Relaxed surfaces of TlBr (Cmcm)

Miller indices refer to the conventional cell with roughly a = 4.3 Å, b = 12.2 Å, c = 5.0 Å. A slab's termination, or an adsorbate's site, needn't be the most stable one. Unless it was free, the lattice is the bulk crystal's, which may come from another functional.

A (151) slab (14 Br and 14 Tl atoms), relaxed in r2SCAN+rVV10:
28
Lattice="6.5732 0 0 0.4921 10.1751 0 0 0 28.8994" pbc="T T F"
Tl 6.439 7.964 7.33
Br 3.141 8.065 7.551
Tl 3.292 5.324 9.142
Br 6.547 5.618 9.37
Br 6.33 9.848 9.716
Tl 3.062 9.934 9.954
Tl 0.396 2.728 11.031
Br 3.794 2.94 11.43
Br 3.298 7.227 11.615
Tl 6.594 7.438 11.931
Tl 4.242 0.157 13.114
Br 0.954 0.367 13.303
Br 0.472 4.595 13.567
Tl 3.76 4.809 13.878
Tl 1.892 7.735 15.022
Br 5.18 7.95 15.332
Br 4.206 2.002 15.596
Tl 0.918 2.213 15.785
Tl 5.631 5.107 16.968
Br 2.354 5.318 17.284
Br 1.859 9.604 17.469
Tl 5.256 9.816 17.868
Tl 2.59 2.61 18.945
Br 5.895 2.696 19.183
Br 5.678 6.927 19.529
Tl 2.36 7.221 19.757
Br 2.511 4.479 21.348
Tl 5.786 4.58 21.57

A (121) slab (16 Br and 16 Tl atoms), relaxed in r2SCAN+rVV10:
32
Lattice="6.5732 0 0 -0.921 13.8473 0 0 0 26.083" pbc="T T F"
Tl 4.949 10.037 7.31
Br 1.656 10.184 7.429
Tl 0.468 2.236 8.715
Br 4.885 12.751 8.708
Tl 1.619 12.904 8.799
Br 3.835 2.538 8.881
Tl 1.702 8.382 10.039
Br 0.516 4.998 10.158
Br 5.043 8.796 10.161
Tl 3.825 5.262 10.268
Tl 4.158 0.798 11.527
Br 1.802 11.22 11.467
Br 0.864 1.09 11.624
Tl 5.117 11.54 11.702
Br 4.162 3.588 12.935
Tl 5.669 6.958 12.942
Tl 0.904 3.831 13.141
Br 2.411 7.201 13.148
Tl 0.535 13.096 14.381
Br 5.709 9.698 14.459
Tl 2.415 9.991 14.556
Br 3.85 13.415 14.616
Tl 2.748 5.527 15.815
Br 1.53 1.993 15.922
Br 6.057 5.79 15.925
Tl 4.871 2.406 16.044
Br 2.738 8.251 17.202
Tl 4.034 11.731 17.284
Tl -0.468 8.552 17.368
Br 0.767 11.884 17.375
Br 4.917 0.604 18.654
Tl 1.624 0.751 18.773

A (221) slab (14 Br and 14 Tl atoms), relaxed in r2SCAN+rVV10 with the first 10 atoms held:
28
Lattice="6.4801 0 0 -1.4334 10.7258 0 0 0 27.6922" pbc="T T F"
Br 3.466 2.477 11.92
Br 0.148 5.196 12.011
Tl -0.903 8.218 12.842
Tl 3.083 5.589 12.969
Br 2.032 8.61 13.8
Br 0.148 0.603 13.892
Tl 5.577 3.625 14.723
Tl 3.083 0.996 14.85
Br 2.032 4.018 15.681
Br 5.194 6.737 15.773
Tl 1.586 0.618 7.399
Br 4.799 0.851 8.126
Br 1.503 3.557 8.284
Tl 4.427 3.814 9.186
Tl 0.503 6.581 9.217
Br 3.457 6.971 10.04
Br 0.143 9.769 10.105
Tl 3.144 10.087 10.924
Tl 0.493 2.053 11.042
Tl 1.687 7.161 16.65
Tl 4.082 9.853 16.769
Br 0.604 10.171 17.588
Br 5.204 2.243 17.652
Tl 1.677 2.633 18.476
Tl 4.233 5.4 18.506
Br 0.677 5.657 19.408
Br 3.861 8.363 19.566
Tl 0.594 8.596 20.293

A (101) slab (14 Br and 14 Tl atoms), relaxed in r2SCAN+rVV10:
28
Lattice="6.5732 0 0 0 12.2224 0 0 0 24.1625" pbc="T T F"
Tl 5.531 7.463 7.256
Br 2.325 7.792 7.311
Br 5.611 10.541 7.311
Tl 2.245 10.87 7.256
Br 1.011 1.637 8.845
Br 4.297 4.475 8.845
Tl 4.337 1.407 8.89
Tl 1.05 4.704 8.89
Tl 2.738 7.462 10.439
Br 6.024 7.761 10.377
Br 2.737 10.572 10.377
Tl 6.024 10.872 10.439
Tl 1.397 1.25 12.081
Br 4.684 1.677 12.081
Br 1.397 4.434 12.081
Tl 4.684 4.861 12.081
Tl 0.057 7.462 13.724
Tl 3.343 10.872 13.724
Br 3.344 7.761 13.785
Br 0.057 10.572 13.785
Tl 5.031 1.407 15.272
Br 1.784 1.637 15.317
Br 5.07 4.475 15.317
Tl 1.744 4.704 15.272
Tl 3.836 7.463 16.907
Br 0.47 7.792 16.852
Br 3.756 10.541 16.852
Tl 0.55 10.87 16.907

A (113) slab (14 Br and 14 Tl atoms), relaxed in r2SCAN+rVV10:
28
Lattice="6.4801 0 0 2.18 13.1654 0 0 0 24.0283" pbc="T T F"
Br 6.593 5.721 7.365
Tl 4.3 12.282 7.394
Tl 3.072 6.467 7.698
Br 7.186 13.141 7.69
Tl 6.802 2.932 8.683
Br 5.056 9.535 8.676
Br 3.456 3.732 9.147
Tl 7.992 10.442 9.214
Tl 5.6 6.633 10.22
Br 1.591 0.025 10.297
Br 2.072 7.468 10.59
Tl 4.519 1.027 10.693
Br 6.605 3.856 11.844
Tl 4.101 10.261 11.811
Tl 3.126 4.799 12.218
Br 7.102 11.203 12.184
Tl 0.528 0.867 13.335
Br 5.154 7.591 13.438
Br 3.455 1.869 13.731
Tl 1.626 8.426 13.808
Tl 5.714 4.617 14.814
Br 3.771 11.328 14.881
Tl 6.905 12.127 15.346
Br 2.171 5.524 15.352
Br 6.52 1.918 16.338
Tl 4.155 8.593 16.33
Tl 2.927 2.777 16.635
Br 7.114 9.338 16.663

A (172) slab (16 Br and 16 Tl atoms), relaxed in r2SCAN+rVV10:
32
Lattice="9.9467 0 0 3.1266 9.6953 0 0 0 26.7078" pbc="T T F"
Br 11.499 5.368 7.333
Tl 4.55 4.436 7.711
Br 7.591 3.84 8.724
Tl 10.588 2.797 8.811
Tl 11.415 7.256 9.586
Br 3.783 2.264 9.869
Br 4.445 6.473 10.057
Tl 6.852 1.18 10.295
Tl 7.497 5.732 11.07
Br 9.943 0.544 11.286
Br 10.63 4.747 11.335
Tl 6.162 9.233 11.589
Tl 3.719 4.159 12.318
Br 9.347 8.588 12.638
Br 6.85 3.105 12.727
Tl 2.477 7.552 13.025
Tl 9.988 2.465 13.683
Br 5.615 6.912 13.981
Br 3.118 1.429 14.07
Tl 8.746 5.858 14.389
Tl 6.303 0.784 15.119
Br 1.835 5.27 15.373
Br 12.468 9.473 15.422
Tl 4.967 4.285 15.638
Tl 5.612 8.837 16.413
Br 8.019 3.544 16.651
Br 8.682 7.753 16.839
Tl 1.05 2.761 17.121
Tl 11.824 7.22 17.896
Br 4.874 6.177 17.984
Tl 7.915 5.581 18.997
Br 10.912 4.649 19.375

A (261) slab (16 Br and 16 Tl atoms), relaxed in r2SCAN+rVV10:
32
Lattice="8.8963 0 0 -3.1322 10.358 0 0 0 26.9605" pbc="T T F"
Br 1.729 1.326 7.31
Tl -0.083 3.841 7.725
Br -1.405 6.888 8.636
Tl 5.758 9.621 8.906
Tl 3.676 2.009 9.442
Br 2.026 4.649 9.841
Br 7.419 2.187 9.998
Tl 5.564 5.088 10.389
Tl 0.616 7.468 10.772
Br -1.126 10.339 11.229
Br 4.297 7.841 11.465
Tl 5.624 0.171 11.949
Tl 0.601 2.849 12.213
Br -1.164 5.623 12.647
Br 4.33 3.061 12.847
Tl 2.517 5.775 13.323
Tl -2.517 8.493 13.637
Br 7.698 0.849 14.113
Br 1.164 8.644 14.313
Tl 2.531 1.061 14.748
Tl 6.404 3.739 15.012
Br 4.6 6.426 15.496
Br 1.126 3.929 15.731
Tl -0.616 6.799 16.189
Tl 3.332 9.18 16.572
Br 4.61 1.723 16.962
Br -2.026 9.619 17.119
Tl -0.544 1.9 17.518
Tl 3.138 4.647 18.055
Br 1.405 7.379 18.324
Tl 3.215 0.068 19.235
Br 1.404 2.583 19.65

A (133) slab (16 Br and 16 Tl atoms), relaxed in r2SCAN+rVV10:
32
Lattice="8.8963 0 0 -0.5002 10.1747 0 0 0 25.7383" pbc="T T F"
Br 1.139 2.838 7.451
Tl 5.198 7.816 7.533
Br 7.275 9.721 8.463
Tl 2.27 0.237 8.571
Tl 3.19 4.657 8.575
Br 6.831 5.567 8.736
Br 4.542 2.133 9.701
Tl 8.039 2.753 9.819
Tl 0.116 7.413 9.954
Br 3.785 8.043 10.262
Br 1.461 4.657 11.199
Tl 5.891 10.098 11.356
Br 1.148 0.466 11.513
Tl 5.133 5.324 11.549
Br 7.28 7.327 12.558
Tl 3.271 2.398 12.694
Tl 1.993 7.94 13.045
Br 6.88 3.012 13.181
Tl 0.131 5.014 14.189
Br 4.116 9.873 14.225
Tl 8.269 0.24 14.382
Br 3.803 5.682 14.539
Br 1.478 2.295 15.476
Tl 5.148 2.926 15.784
Tl 6.121 7.586 15.919
Br 0.722 8.205 16.037
Br 7.329 4.771 17.003
Tl 2.074 5.682 17.163
Tl 2.994 10.102 17.167
Br 6.885 0.618 17.275
Tl 0.065 2.523 18.206
Br 4.125 7.5 18.287

A (152) slab (14 Br and 14 Tl atoms), relaxed in r2SCAN+rVV10:
28
Lattice="8.1622 0 0 0.7417 9.919 0 0 0 26.717" pbc="T T F"
Br 2.366 2.082 7.374
Tl 2.025 9.071 7.861
Br 1.373 6.059 8.93
Tl 8.338 3.163 9.237
Tl 4.602 1.955 9.303
Br 4.411 8.957 9.841
Br 7.719 0.039 10.362
Tl 7.226 7.009 10.901
Tl 3.625 5.956 10.955
Br 2.454 2.898 11.436
Br 6.498 3.87 12.039
Tl 2.594 9.789 12.479
Tl 5.418 0.829 12.643
Br 1.39 6.755 13.031
Br 5.387 7.679 13.686
Tl 0.617 3.686 14.074
Tl 4.183 4.645 14.238
Br 7.7 0.645 14.678
Br 3.581 1.617 15.281
Tl 7.713 7.425 15.816
Tl 3.152 8.478 15.762
Br 6.479 4.476 16.355
Br 2.366 5.477 16.876
Tl 1.433 2.56 17.414
Tl 5.86 1.352 17.48
Br 5.404 8.375 17.787
Tl 4.752 5.363 18.856
Br 3.669 2.433 19.343
